Relaxed surfaces of La2Bi4O9 (C2)

Miller indices refer to the conventional cell with roughly a = 18.4 Å, b = 4.1 Å, c = 7.0 Å, beta = 97.9°. A slab's termination, or an adsorbate's site, needn't be the most stable one. Unless it was free, the lattice is the bulk crystal's, which may come from another functional.

A (100) slab (16 Bi, 8 La and 36 O atoms), relaxed in r2SCAN with the first 34 atoms held:
60
Lattice="4.0406 0 0 0 13.8414 0 0 0 33.742" pbc="T T F"
La 0.006 4.616 12.232
La 0.006 11.537 12.232
La 2.026 1.111 12.459
La 2.026 8.032 12.459
O 2.055 3.527 13.222
O 2.055 10.448 13.222
O 0.003 6.813 13.325
O 0.003 13.734 13.325
O 0.049 4.527 14.94
O 0.049 11.448 14.94
O 1.804 1.257 15.017
O 1.804 8.178 15.017
Bi 2.014 3.53 15.32
Bi 2.014 10.451 15.32
Bi 0.138 6.78 15.471
Bi 0.138 13.701 15.471
O 1.731 5.728 16.871
O 1.731 12.648 16.871
Bi 0.138 4.675 18.271
Bi 0.138 11.596 18.271
Bi 2.014 1.004 18.422
Bi 2.014 7.925 18.422
O 1.804 3.277 18.725
O 1.804 10.198 18.725
O 0.049 0.007 18.802
O 0.049 6.928 18.802
O 0.003 4.642 20.417
O 0.003 11.563 20.417
O 2.055 1.007 20.52
O 2.055 7.928 20.52
La 2.026 3.423 21.283
La 2.026 10.344 21.283
La 0.006 6.839 21.51
La 0.006 13.76 21.51
O 0.006 13.84 8.829
Bi 2.057 12.883 9.225
Bi 0.012 2.051 9.324
Bi 2.035 5.883 9.325
Bi 0.002 9.174 9.394
O 0.009 5.008 9.69
O 2.05 8.092 9.711
O 2.03 1.285 9.81
O 3.978 11.207 9.762
O 2.026 12.749 11.337
O 0.013 2.255 11.438
O 2.03 5.81 11.394
O 0.024 9.044 11.473
O 0.013 2.279 22.304
O 0.024 9.332 22.269
O 2.03 12.566 22.348
O 2.026 5.627 22.405
O 2.03 3.25 23.933
O 3.978 7.169 23.98
O 2.05 10.284 24.031
O 0.009 13.368 24.052
Bi 0.002 9.202 24.348
Bi 0.012 2.483 24.418
Bi 2.035 12.493 24.417
Bi 2.057 5.493 24.517
O 0.006 4.536 24.913

A (100) slab (8 Bi, 4 La and 18 O atoms), relaxed in r2SCAN with the first 13 atoms held:
30
Lattice="4.0406 0 0 0 6.9207 0 0 0 32.3417" pbc="T T F"
La 0.006 4.616 12.232
La 2.026 1.111 12.459
O 2.055 3.527 13.222
O 0.003 6.813 13.325
O 0.049 4.527 14.94
O 1.804 1.257 15.017
Bi 2.014 3.53 15.32
Bi 0.138 6.78 15.471
O 1.731 5.728 16.871
Bi 0.138 4.675 18.271
Bi 2.014 1.004 18.422
O 1.804 3.277 18.725
O 0.049 0.007 18.802
O 0.023 0.01 9.039
Bi 2.136 5.919 9.235
Bi 0.003 2.16 9.472
O 3.898 4.347 9.719
O 2.037 1.445 9.859
O 2.029 5.832 11.332
O 0.022 2.194 11.582
O 0.005 4.652 20.444
O 2.053 0.998 20.541
La 2.035 3.408 21.255
La 0.003 6.855 21.493
O 0.071 2.34 22.259
O 1.982 5.629 22.432
O 3.7 0.215 24.049
O 2.114 3.226 23.958
Bi 0.002 2.294 24.345
Bi 2.253 5.447 24.48

A (100) slab (8 Bi, 4 La and 18 O atoms), relaxed in r2SCAN with the first 13 atoms held:
30
Lattice="4.0406 0 0 0 6.9207 0 0 0 32.3417" pbc="T T F"
La 0.006 4.616 12.232
La 2.026 1.111 12.459
O 2.055 3.527 13.222
O 0.003 6.813 13.325
O 0.049 4.527 14.94
O 1.804 1.257 15.017
Bi 2.014 3.53 15.32
Bi 0.138 6.78 15.471
O 1.731 5.728 16.871
Bi 0.138 4.675 18.271
Bi 2.014 1.004 18.422
O 1.804 3.277 18.725
O 0.049 0.007 18.802
O 0.014 6.916 9.115
Bi 2.066 5.916 9.244
Bi 0.007 2.159 9.474
O 4.008 4.355 9.699
O 2.031 1.445 9.859
O 2.031 5.822 11.334
O 0.014 2.2 11.582
O 0.006 4.654 20.442
O 2.053 0.996 20.542
La 2.038 3.409 21.256
La 0 6.853 21.494
O 0.079 2.35 22.263
O 1.977 5.614 22.438
O 3.637 0.242 24.011
O 2.121 3.23 23.971
Bi 4.033 2.283 24.347
Bi 2.247 5.436 24.488
